Relaxed structures from a DFT study of Mo at the Σ5 (001) twist grain boundary in fcc Rh

They can include metastable forms and reference structures, such as a clean host or a free molecule. Learned potentials proposed many of the starting structures, and made any amorphous part.

A periodic cell (MoRh149), relaxed in r2SCAN with the first 20 atoms held:
150
Lattice="6.0093 6.0093 0 -6.0093 6.0093 0 -1.7949 2.9904 29.013" pbc="T T T"
Rh 1.199 3.612 0.053
Rh 1.199 9.621 0.053
Rh -1.803 6.61 1.849
Rh 4.206 6.611 1.849
Rh 0.623 1.818 2.097
Rh -0.586 4.186 2.097
Rh -4.228 5.393 2.096
Rh 1.781 5.392 2.096
Rh 0.623 7.827 2.097
Rh -3.02 9.035 2.098
Rh 2.989 9.035 2.098
Rh -0.586 10.195 2.097
Rh -1.814 4.178 28.816
Rh -4.18 5.386 28.814
Rh -3.021 7.82 28.818
Rh 2.988 7.82 28.818
Rh -5.389 9.029 28.817
Rh 0.62 9.029 28.817
Rh -1.814 10.187 28.816
Rh -4.18 11.394 28.814
Rh -1.209 2.392 3.913
Rh -2.403 4.822 3.916
Rh 3.606 4.822 3.915
Rh -0.016 6.013 3.915
Rh -3.598 7.207 3.916
Rh 2.411 7.207 3.916
Rh -1.209 8.401 3.913
Rh -0.016 12.022 3.916
Rh 1.201 3.607 3.954
Rh 1.2 9.617 3.953
Rh 0.594 1.797 5.827
Rh -0.614 4.21 5.827
Rh -4.21 5.418 5.831
Rh 1.799 5.418 5.831
Rh -1.808 6.611 5.827
Rh 4.2 6.612 5.827
Rh 0.593 7.807 5.827
Rh -3.003 9.013 5.827
Rh 3.006 9.014 5.826
Rh -0.614 10.22 5.826
Rh -1.204 2.406 7.724
Rh 1.187 3.609 7.731
Rh -2.418 4.805 7.726
Rh -0.009 6.012 7.728
Rh -3.608 7.22 7.728
Rh 2.401 7.22 7.727
Rh -1.205 8.416 7.725
Rh 1.187 9.618 7.73
Rh -2.419 10.815 7.726
Rh -0.009 12.021 7.727
Rh -0.611 4.218 9.629
Rh -4.218 5.414 9.627
Rh 1.79 5.414 9.628
Rh -1.816 6.608 9.622
Rh 4.193 6.606 9.623
Rh -5.414 7.814 9.628
Rh 0.597 7.814 9.629
Rh -3.026 9.022 9.628
Rh 2.986 9.02 9.628
Rh -0.611 10.227 9.627
Rh -1.219 2.408 11.503
Rh 1.189 3.624 11.545
Rh -2.432 4.82 11.536
Rh -0.002 6.013 11.542
Rh -3.625 7.204 11.54
Rh 2.387 7.2 11.54
Rh -1.221 8.419 11.502
Rh 1.19 9.631 11.54
Rh -2.429 10.825 11.54
Rh -0.004 12.023 11.537
Rh -0.652 4.204 13.355
Rh -1.803 6.634 13.356
Rh 4.213 6.633 13.359
Rh -5.44 7.842 13.364
Rh 0.568 7.839 13.355
Rh -3.002 8.997 13.357
Rh 3.002 8.995 13.357
Rh -0.634 10.21 13.359
Rh -4.234 5.409 13.579
Rh 1.791 5.407 13.599
Rh -1.197 2.393 15.408
Rh -1.177 8.401 15.439
Rh -4.767 7.193 15.648
Rh 1.264 7.177 15.634
Rh 0.051 4.793 15.658
Rh -2.398 5.97 15.657
Rh -3.6 9.617 15.663
Rh 2.404 9.626 15.657
Rh 0.049 10.832 15.654
Rh -2.386 11.968 15.655
Mo -0.564 6.618 17.404
Rh -1.779 4.202 17.476
Rh -4.173 5.417 17.509
Rh 1.806 5.399 17.513
Rh -2.945 7.796 17.468
Rh 3.032 7.789 17.469
Rh -5.417 9.004 17.474
Rh 0.607 8.972 17.465
Rh -1.763 10.177 17.472
Rh -0.58 12.618 17.473
Rh -1.184 2.393 19.39
Rh 0.001 4.81 19.373
Rh -2.367 6.005 19.382
Rh -4.787 7.212 19.389
Rh 1.205 7.199 19.378
Rh -1.174 8.387 19.378
Rh -3.584 9.596 19.383
Rh 2.422 9.593 19.384
Rh 0.016 10.801 19.384
Rh -2.376 12.005 19.386
Rh -1.79 4.198 21.281
Rh -4.204 5.39 21.299
Rh 1.815 5.4 21.281
Rh -0.581 6.6 21.29
Rh -2.986 7.794 21.28
Rh 3.034 7.803 21.294
Rh -5.386 8.993 21.296
Rh 0.614 9.006 21.281
Rh -1.799 10.218 21.294
Rh -0.58 12.608 21.288
Rh 0.02 4.796 23.184
Rh -2.389 5.993 23.184
Rh -4.795 7.207 23.19
Rh 1.214 7.207 23.184
Rh -7.205 8.402 23.186
Rh -1.196 8.403 23.18
Rh -3.593 9.604 23.185
Rh 2.417 9.603 23.187
Rh 0.02 10.806 23.189
Rh -2.39 12.003 23.189
Rh -1.784 4.199 25.086
Rh -4.197 5.41 25.084
Rh -0.592 6.601 25.083
Rh -2.992 7.797 25.084
Rh 3.016 7.793 25.083
Rh -5.408 9.003 25.084
Rh 0.603 9.002 25.086
Rh -1.782 10.207 25.085
Rh -4.199 11.415 25.085
Rh -0.592 12.61 25.087
Rh 0.003 4.812 26.999
Rh -2.384 6.006 26.997
Rh -4.814 7.2 26.999
Rh 1.197 7.198 26.998
Rh -7.202 8.391 27
Rh -1.19 8.392 26.999
Rh -3.599 9.606 26.962
Rh 2.411 9.606 26.962
Rh 0.005 10.822 27
Rh -2.383 12.014 26.999

A periodic cell (MoRh149), relaxed in r2SCAN with the first 20 atoms held:
150
Lattice="6.0093 6.0093 0 -6.0093 6.0093 0 -1.7949 2.9904 29.013" pbc="T T T"
Rh 1.199 3.612 0.053
Rh 1.199 9.621 0.053
Rh -1.803 6.61 1.849
Rh 4.206 6.611 1.849
Rh 0.623 1.818 2.097
Rh -0.586 4.186 2.097
Rh -4.228 5.393 2.096
Rh 1.781 5.392 2.096
Rh 0.623 7.827 2.097
Rh -3.02 9.035 2.098
Rh 2.989 9.035 2.098
Rh -0.586 10.195 2.097
Rh -1.814 4.178 28.816
Rh -4.18 5.386 28.814
Rh -3.021 7.82 28.818
Rh 2.988 7.82 28.818
Rh -5.389 9.029 28.817
Rh 0.62 9.029 28.817
Rh -1.814 10.187 28.816
Rh -4.18 11.394 28.814
Rh -1.209 2.39 3.913
Rh -2.402 4.819 3.917
Rh 3.606 4.822 3.915
Rh -0.016 6.012 3.916
Rh -3.598 7.207 3.915
Rh 2.409 7.205 3.917
Rh -1.209 8.403 3.915
Rh -0.014 12.022 3.917
Rh 1.2 3.606 3.954
Rh 1.201 9.615 3.95
Rh 0.593 1.795 5.831
Rh -0.613 4.208 5.831
Rh -4.21 5.416 5.829
Rh 1.8 5.415 5.836
Rh -1.808 6.608 5.827
Rh 4.201 6.609 5.828
Rh 0.593 7.804 5.825
Rh -3.004 9.01 5.83
Rh 3.007 9.011 5.825
Rh -0.615 10.217 5.824
Rh -1.201 2.405 7.731
Rh 1.189 3.606 7.73
Rh -2.432 4.81 7.718
Rh -0.007 6.007 7.732
Rh -3.61 7.218 7.733
Rh 2.408 7.23 7.718
Rh -1.191 8.404 7.713
Rh 1.187 9.614 7.732
Rh -2.422 10.809 7.732
Rh -0.017 12.002 7.716
Rh -0.598 4.207 9.639
Rh -4.216 5.411 9.628
Rh 1.783 5.396 9.639
Rh -1.814 6.601 9.627
Rh 4.192 6.603 9.626
Rh -5.404 7.825 9.643
Rh 0.59 7.807 9.632
Rh -3.034 9.021 9.634
Rh 2.984 9.011 9.63
Rh -0.615 10.228 9.628
Rh -1.198 2.406 11.5
Rh -2.42 4.797 11.544
Rh 0.002 5.983 11.549
Rh -3.625 7.217 11.538
Rh 2.372 7.184 11.541
Rh -1.23 8.431 11.505
Rh 1.19 9.626 11.542
Rh -2.454 10.813 11.544
Rh 0.015 12.023 11.539
Mo 1.174 3.624 11.608
Rh -0.655 4.185 13.379
Rh -1.798 6.633 13.358
Rh 4.205 6.625 13.352
Rh -5.452 7.81 13.359
Rh 0.56 7.841 13.364
Rh -3.001 8.988 13.355
Rh 2.996 8.977 13.356
Rh -0.635 10.21 13.364
Rh -4.204 5.405 13.605
Rh 1.788 5.406 13.574
Rh -1.185 2.393 15.412
Rh -1.166 8.405 15.434
Rh 0.04 4.823 15.662
Rh -2.392 5.979 15.656
Rh -4.749 7.197 15.656
Rh 1.241 7.193 15.654
Rh -3.602 9.627 15.659
Rh 2.4 9.626 15.655
Rh 0.039 10.835 15.654
Rh -2.398 11.99 15.655
Rh -1.781 4.185 17.472
Rh -4.184 5.403 17.51
Rh 1.828 5.404 17.512
Rh -0.582 6.616 17.476
Rh -2.967 7.814 17.478
Rh 3.039 7.809 17.473
Rh -5.4 9.005 17.472
Rh 0.612 9.006 17.478
Rh -1.778 10.198 17.472
Rh -0.581 12.629 17.469
Rh -1.181 2.398 19.389
Rh 0.009 4.8 19.387
Rh -2.378 6.006 19.387
Rh -4.792 7.212 19.387
Rh 1.218 7.212 19.39
Rh -1.183 8.407 19.391
Rh -3.586 9.603 19.388
Rh 2.424 9.6 19.387
Rh 0.011 10.809 19.387
Rh -2.375 12.017 19.387
Rh -1.792 4.201 21.287
Rh -4.191 5.403 21.288
Rh 1.819 5.403 21.288
Rh -0.58 6.604 21.29
Rh -2.989 7.8 21.285
Rh 3.021 7.801 21.285
Rh -5.394 9.013 21.285
Rh 0.615 9.013 21.285
Rh -1.792 10.21 21.285
Rh -0.58 12.614 21.29
Rh 0.019 4.801 23.188
Rh -2.39 5.998 23.188
Rh -4.795 7.211 23.188
Rh 1.214 7.212 23.188
Rh -7.204 8.406 23.184
Rh -1.195 8.406 23.184
Rh -3.593 9.608 23.185
Rh 2.417 9.608 23.186
Rh 0.018 10.81 23.188
Rh -2.39 12.007 23.188
Rh -1.784 4.201 25.086
Rh -4.199 5.41 25.086
Rh -0.592 6.604 25.084
Rh -2.992 7.798 25.084
Rh 3.016 7.799 25.084
Rh -5.406 9.005 25.086
Rh 0.602 9.005 25.086
Rh -1.784 10.211 25.086
Rh -4.199 11.419 25.085
Rh -0.592 12.613 25.083
Rh 0.004 4.814 27
Rh -2.384 6.007 26.998
Rh -4.814 7.2 26.999
Rh 1.196 7.2 26.999
Rh -7.201 8.393 26.999
Rh -1.191 8.393 27
Rh -3.598 9.608 26.961
Rh 2.411 9.608 26.961
Rh 0.004 10.824 26.999
Rh -2.384 12.016 26.998

A periodic cell (MoRh149), relaxed in r2SCAN with the first 20 atoms held:
150
Lattice="6.0093 6.0093 0 -6.0093 6.0093 0 -1.7949 2.9904 29.013" pbc="T T T"
Rh 1.199 3.612 0.053
Rh 1.199 9.621 0.053
Rh -1.803 6.61 1.849
Rh 4.206 6.611 1.849
Rh 0.623 1.818 2.097
Rh -0.586 4.186 2.097
Rh -4.228 5.393 2.096
Rh 1.781 5.392 2.096
Rh 0.623 7.827 2.097
Rh -3.02 9.035 2.098
Rh 2.989 9.035 2.098
Rh -0.586 10.195 2.097
Rh -1.814 4.178 28.816
Rh -4.18 5.386 28.814
Rh -3.021 7.82 28.818
Rh 2.988 7.82 28.818
Rh -5.389 9.029 28.817
Rh 0.62 9.029 28.817
Rh -1.814 10.187 28.816
Rh -4.18 11.394 28.814
Rh -1.205 2.394 3.914
Rh -2.399 4.824 3.916
Rh 3.61 4.825 3.916
Rh -0.012 6.015 3.916
Rh -3.594 7.209 3.915
Rh 2.415 7.209 3.915
Rh -1.205 8.404 3.913
Rh -0.012 12.025 3.916
Rh 1.204 3.609 3.953
Rh 1.204 9.619 3.953
Rh 0.602 1.801 5.827
Rh -0.607 4.214 5.827
Rh -4.203 5.422 5.831
Rh 1.807 5.422 5.831
Rh -1.801 6.615 5.828
Rh 4.208 6.616 5.827
Rh 0.601 7.81 5.827
Rh -2.996 9.018 5.826
Rh 3.013 9.018 5.826
Rh -0.607 10.224 5.827
Rh -1.194 2.413 7.725
Rh 1.198 3.615 7.73
Rh -2.408 4.811 7.727
Rh 0.002 6.018 7.728
Rh -3.597 7.226 7.728
Rh 2.412 7.226 7.728
Rh -1.193 8.422 7.724
Rh 1.198 9.623 7.731
Rh -2.408 10.821 7.726
Rh 0.002 12.027 7.727
Rh -0.596 4.228 9.628
Rh -4.204 5.421 9.627
Rh 1.805 5.422 9.629
Rh -1.804 6.617 9.624
Rh 4.207 6.614 9.623
Rh -5.399 7.822 9.627
Rh 0.611 7.821 9.63
Rh -3.01 9.028 9.629
Rh 3.001 9.028 9.628
Rh -0.598 10.235 9.628
Rh -1.199 2.421 11.501
Rh 1.208 3.633 11.543
Rh -2.409 4.828 11.541
Rh 0.016 6.024 11.544
Rh -3.604 7.213 11.536
Rh 2.404 7.212 11.542
Rh -1.2 8.429 11.503
Rh 1.211 9.646 11.539
Rh -2.413 10.835 11.54
Rh 0.013 12.032 11.537
Rh -0.62 4.205 13.36
Rh -1.777 6.643 13.364
Rh 4.229 6.644 13.356
Rh -5.417 7.845 13.358
Rh 0.596 7.864 13.356
Rh -2.984 9.005 13.357
Rh 3.027 9.013 13.354
Rh -0.622 10.22 13.36
Rh -4.206 5.437 13.579
Rh 1.802 5.419 13.599
Rh -1.2 2.379 15.439
Rh -1.201 8.406 15.408
Rh -4.777 7.159 15.649
Rh -2.423 11.954 15.637
Rh 0.017 4.798 15.664
Rh -2.408 5.965 15.651
Rh 1.202 7.157 15.654
Rh -3.642 9.595 15.656
Rh 2.379 9.607 15.657
Rh 0.026 10.813 15.659
Mo 3.025 7.774 17.404
Rh -1.805 4.141 17.468
Rh -4.184 5.37 17.509
Rh 1.807 5.402 17.513
Rh -0.595 6.615 17.474
Rh -2.991 7.79 17.473
Rh -5.431 8.971 17.474
Rh 0.611 8.984 17.476
Rh -1.814 10.185 17.469
Rh -0.626 12.612 17.463
Rh -1.211 2.374 19.378
Rh -0.007 4.784 19.385
Rh -2.389 5.987 19.387
Rh -4.81 7.189 19.385
Rh 1.218 7.204 19.375
Rh -1.196 8.394 19.389
Rh -3.606 9.583 19.386
Rh 2.414 9.574 19.382
Rh -0.009 10.796 19.383
Rh -2.401 12.013 19.375
Rh -1.807 4.185 21.281
Rh -4.212 5.403 21.299
Rh 1.807 5.393 21.282
Rh -0.608 6.584 21.301
Rh -3.003 7.788 21.284
Rh 3.008 7.788 21.285
Rh -5.393 9.007 21.294
Rh 0.605 8.997 21.279
Rh -1.797 10.184 21.294
Rh -0.595 12.603 21.284
Rh 0.009 4.791 23.188
Rh -2.4 5.988 23.191
Rh -4.805 7.2 23.188
Rh 1.203 7.201 23.184
Rh -7.214 8.397 23.179
Rh -1.206 8.396 23.186
Rh -3.603 9.599 23.186
Rh 2.405 9.597 23.181
Rh 0.007 10.801 23.188
Rh -2.4 11.998 23.184
Rh -1.79 4.194 25.086
Rh -4.203 5.402 25.083
Rh -0.598 6.599 25.082
Rh -3 7.792 25.088
Rh 3.01 7.792 25.084
Rh -5.415 8.996 25.085
Rh 0.596 8.999 25.085
Rh -1.793 10.205 25.084
Rh -4.206 11.413 25.085
Rh -0.599 12.606 25.083
Rh 0 4.811 27.001
Rh -2.386 6.004 26.999
Rh -4.816 7.196 26.999
Rh 1.192 7.198 26.998
Rh -7.203 8.388 27
Rh -1.195 8.391 27
Rh -3.603 9.604 26.961
Rh 2.408 9.605 26.96
Rh 0 10.82 27.001
Rh -2.389 12.012 26.996

A periodic cell (MoRh149), relaxed in r2SCAN with the first 20 atoms held:
150
Lattice="6.0093 6.0093 0 -6.0093 6.0093 0 -1.7949 2.9904 29.013" pbc="T T T"
Rh 1.199 3.612 0.053
Rh 1.199 9.621 0.053
Rh -1.803 6.61 1.849
Rh 4.206 6.611 1.849
Rh 0.623 1.818 2.097
Rh -0.586 4.186 2.097
Rh -4.228 5.393 2.096
Rh 1.781 5.392 2.096
Rh 0.623 7.827 2.097
Rh -3.02 9.035 2.098
Rh 2.989 9.035 2.098
Rh -0.586 10.195 2.097
Rh -1.814 4.178 28.816
Rh -4.18 5.386 28.814
Rh -3.021 7.82 28.818
Rh 2.988 7.82 28.818
Rh -5.389 9.029 28.817
Rh 0.62 9.029 28.817
Rh -1.814 10.187 28.816
Rh -4.18 11.394 28.814
Rh -1.207 2.389 3.913
Rh -2.401 4.819 3.915
Rh 3.608 4.819 3.916
Rh -0.013 6.01 3.916
Rh -3.596 7.203 3.916
Rh 2.414 7.204 3.915
Rh -1.207 8.398 3.913
Rh -0.013 12.019 3.916
Rh 1.203 3.604 3.953
Rh 1.202 9.613 3.953
Rh 0.599 1.79 5.827
Rh -0.61 4.203 5.826
Rh -4.206 5.411 5.832
Rh 1.804 5.411 5.831
Rh -1.804 6.604 5.827
Rh 4.205 6.605 5.828
Rh 0.598 7.799 5.826
Rh -2.998 9.007 5.826
Rh 3.01 9.007 5.826
Rh -0.61 10.213 5.827
Rh -1.198 2.396 7.724
Rh 1.194 3.599 7.731
Rh -2.412 4.795 7.727
Rh -0.003 6.001 7.726
Rh -3.601 7.21 7.728
Rh 2.407 7.21 7.728
Rh -1.198 8.406 7.724
Rh 1.193 9.608 7.73
Rh -2.412 10.805 7.727
Rh -0.002 12.011 7.727
Rh -0.603 4.205 9.629
Rh -4.21 5.4 9.627
Rh 1.799 5.399 9.629
Rh -1.808 6.594 9.623
Rh 4.2 6.591 9.623
Rh -5.405 7.801 9.628
Rh 0.606 7.801 9.629
Rh -3.015 9.008 9.63
Rh 2.994 9.007 9.627
Rh -0.602 10.212 9.629
Rh -1.208 2.388 11.501
Rh 1.201 3.607 11.544
Rh -2.416 4.799 11.536
Rh 0.01 5.997 11.541
Rh -3.615 7.182 11.536
Rh 2.397 7.185 11.541
Rh -1.207 8.4 11.503
Rh 1.2 9.614 11.539
Rh -2.419 10.808 11.543
Rh 0.007 12.004 11.541
Rh -0.626 4.177 13.355
Rh -1.785 6.61 13.36
Rh 4.224 6.615 13.359
Rh -5.43 7.817 13.356
Rh 0.58 7.825 13.36
Rh -2.999 8.966 13.352
Rh 3.015 8.984 13.356
Rh -0.629 10.188 13.364
Rh -4.206 5.38 13.579
Rh 1.804 5.399 13.601
Rh -1.195 2.413 15.438
Rh -1.192 8.403 15.408
Rh 0.03 4.854 15.639
Rh -2.418 5.994 15.658
Rh -4.774 7.201 15.654
Rh 1.248 7.213 15.653
Rh 2.382 9.648 15.652
Rh -3.596 9.65 15.656
Rh 0.015 10.842 15.654
Rh -2.408 12.009 15.662
Mo -5.419 9.034 17.405
Rh -1.768 4.195 17.463
Rh -4.219 5.428 17.509
Rh 1.809 5.396 17.513
Rh -0.58 6.622 17.469
Rh -3.004 7.824 17.475
Rh 3.038 7.838 17.473
Rh 0.598 9.018 17.475
Rh -1.799 10.192 17.474
Rh -0.59 12.666 17.468
Rh -1.18 2.416 19.378
Rh 0.006 4.797 19.375
Rh -2.386 6.014 19.383
Rh -4.807 7.232 19.383
Rh 1.212 7.224 19.388
Rh -1.195 8.414 19.389
Rh -3.613 9.603 19.373
Rh 2.417 9.618 19.383
Rh -0.006 10.823 19.388
Rh -2.388 12.026 19.385
Rh -1.798 4.207 21.28
Rh -4.191 5.398 21.299
Rh 1.808 5.407 21.281
Rh -0.596 6.626 21.298
Rh -3 7.811 21.279
Rh 2.998 7.801 21.294
Rh -5.403 9.02 21.285
Rh 0.608 9.021 21.283
Rh -1.785 10.226 21.297
Rh -0.586 12.625 21.286
Rh 0.012 4.807 23.184
Rh -2.395 6.003 23.188
Rh -4.801 7.218 23.184
Rh 1.208 7.217 23.189
Rh -7.211 8.412 23.179
Rh -1.201 8.412 23.186
Rh -3.598 9.615 23.18
Rh 2.41 9.615 23.186
Rh 0.012 10.816 23.191
Rh -2.397 12.013 23.188
Rh -1.788 4.206 25.085
Rh -4.206 5.415 25.084
Rh -0.594 6.607 25.081
Rh -2.997 7.802 25.084
Rh 3.014 7.804 25.083
Rh -5.411 9.009 25.085
Rh 0.599 9.009 25.09
Rh -1.789 10.213 25.085
Rh -4.202 11.423 25.086
Rh -0.597 12.618 25.084
Rh 0.003 4.817 26.998
Rh -2.386 6.009 26.999
Rh -4.816 7.202 26.997
Rh 1.195 7.203 26.999
Rh -7.203 8.396 26.998
Rh -1.193 8.393 27
Rh -3.6 9.609 26.96
Rh 2.408 9.611 26.961
Rh 0.001 10.825 27
Rh -2.386 12.018 27

A periodic cell (MoRh149), relaxed in r2SCAN with the first 20 atoms held:
150
Lattice="6.0093 6.0093 0 -6.0093 6.0093 0 -1.7949 2.9904 29.013" pbc="T T T"
Rh 1.199 3.612 0.053
Rh 1.199 9.621 0.053
Rh -1.803 6.61 1.849
Rh 4.206 6.611 1.849
Rh 0.623 1.818 2.097
Rh -0.586 4.186 2.097
Rh -4.228 5.393 2.096
Rh 1.781 5.392 2.096
Rh 0.623 7.827 2.097
Rh -3.02 9.035 2.098
Rh 2.989 9.035 2.098
Rh -0.586 10.195 2.097
Rh -1.814 4.178 28.816
Rh -4.18 5.386 28.814
Rh -3.021 7.82 28.818
Rh 2.988 7.82 28.818
Rh -5.389 9.029 28.817
Rh 0.62 9.029 28.817
Rh -1.814 10.187 28.816
Rh -4.18 11.394 28.814
Rh -1.204 2.396 3.916
Rh -2.401 4.824 3.915
Rh 3.608 4.827 3.917
Rh -0.013 6.015 3.916
Rh -3.595 7.208 3.917
Rh 2.414 7.209 3.916
Rh -1.206 8.403 3.914
Rh -0.014 12.024 3.911
Rh 1.202 3.61 3.954
Rh 1.2 9.617 3.955
Rh 0.598 1.801 5.824
Rh -0.611 4.216 5.83
Rh -4.205 5.421 5.829
Rh 1.805 5.421 5.835
Rh -1.804 6.616 5.832
Rh 4.205 6.616 5.827
Rh 0.598 7.81 5.831
Rh -2.998 9.018 5.826
Rh 3.01 9.018 5.826
Rh -0.61 10.223 5.826
Rh -1.205 2.399 7.713
Rh 1.193 3.617 7.735
Rh -2.41 4.814 7.732
Rh -0.001 6.017 7.727
Rh -3.617 7.234 7.716
Rh 2.406 7.224 7.733
Rh -1.196 8.418 7.731
Rh 1.202 9.638 7.722
Rh -2.399 10.813 7.718
Rh -0.003 12.027 7.728
Rh -0.596 4.236 9.634
Rh -4.208 5.419 9.628
Rh 1.786 5.429 9.639
Rh -1.791 6.607 9.638
Rh 4.199 6.621 9.627
Rh -5.398 7.825 9.628
Rh 0.599 7.808 9.64
Rh -3.015 9.028 9.632
Rh 2.993 9.027 9.633
Rh -0.607 10.237 9.63
Rh -1.186 2.431 11.505
Rh 1.196 3.658 11.547
Rh -2.396 4.828 11.538
Rh -3.606 7.195 11.539
Rh 2.373 7.208 11.549
Rh -1.204 8.408 11.501
Rh 1.188 9.635 11.546
Rh -2.429 10.851 11.54
Rh 0.008 12.033 11.54
Mo 0.016 6.04 11.607
Rh -0.63 4.206 13.359
Rh -1.81 6.654 13.359
Rh 4.23 6.652 13.363
Rh -5.417 7.847 13.364
Rh 0.576 7.868 13.379
Rh -2.992 9.014 13.351
Rh 3.026 9.008 13.356
Rh -0.641 10.227 13.359
Rh -4.209 5.405 13.605
Rh 1.8 5.425 13.573
Rh -1.198 2.366 15.433
Rh -1.199 8.392 15.413
Rh -4.775 7.169 15.649
Rh 0.026 4.799 15.662
Rh -2.403 5.949 15.66
Rh 1.233 7.168 15.657
Rh -3.621 9.607 15.655
Rh 2.386 9.602 15.655
Rh 0.025 10.815 15.658
Rh -2.406 11.976 15.657
Rh -1.789 4.165 17.476
Rh -4.198 5.383 17.511
Rh 1.813 5.381 17.512
Rh -0.595 6.599 17.471
Rh -2.983 7.79 17.471
Rh 3.024 7.791 17.476
Rh -5.41 8.985 17.473
Rh 0.595 8.987 17.474
Rh -1.793 10.178 17.472
Rh -0.594 12.606 17.477
Rh -1.193 2.382 19.391
Rh 0 4.785 19.387
Rh -2.388 5.991 19.386
Rh -4.803 7.195 19.389
Rh 1.208 7.197 19.388
Rh -1.193 8.39 19.389
Rh -3.595 9.583 19.388
Rh 2.413 9.586 19.388
Rh -0.002 10.794 19.387
Rh -2.388 12 19.389
Rh -1.801 4.189 21.286
Rh -4.2 5.39 21.288
Rh 1.81 5.39 21.287
Rh -0.588 6.592 21.289
Rh -2.997 7.788 21.285
Rh 3.012 7.787 21.285
Rh -5.402 9.001 21.285
Rh 0.607 9 21.286
Rh -1.801 10.197 21.285
Rh -0.588 12.601 21.29
Rh 0.011 4.792 23.188
Rh -2.397 5.988 23.188
Rh -4.802 7.202 23.188
Rh 1.208 7.201 23.188
Rh -7.211 8.397 23.184
Rh -1.202 8.397 23.184
Rh -3.6 9.599 23.185
Rh 2.41 9.598 23.185
Rh 0.012 10.8 23.188
Rh -2.396 11.997 23.188
Rh -1.789 4.194 25.086
Rh -4.203 5.403 25.086
Rh -0.597 6.597 25.083
Rh -2.997 7.792 25.084
Rh 3.012 7.792 25.084
Rh -5.411 8.999 25.086
Rh 0.598 8.998 25.086
Rh -1.788 10.204 25.086
Rh -4.203 11.413 25.085
Rh -0.597 12.607 25.083
Rh 0.002 4.811 26.999
Rh -2.387 6.004 26.998
Rh -4.816 7.197 26.999
Rh 1.193 7.197 26.999
Rh -7.203 8.39 27
Rh -1.194 8.39 27
Rh -3.601 9.605 26.961
Rh 2.409 9.605 26.961
Rh 0.002 10.82 26.999
Rh -2.386 12.013 26.998
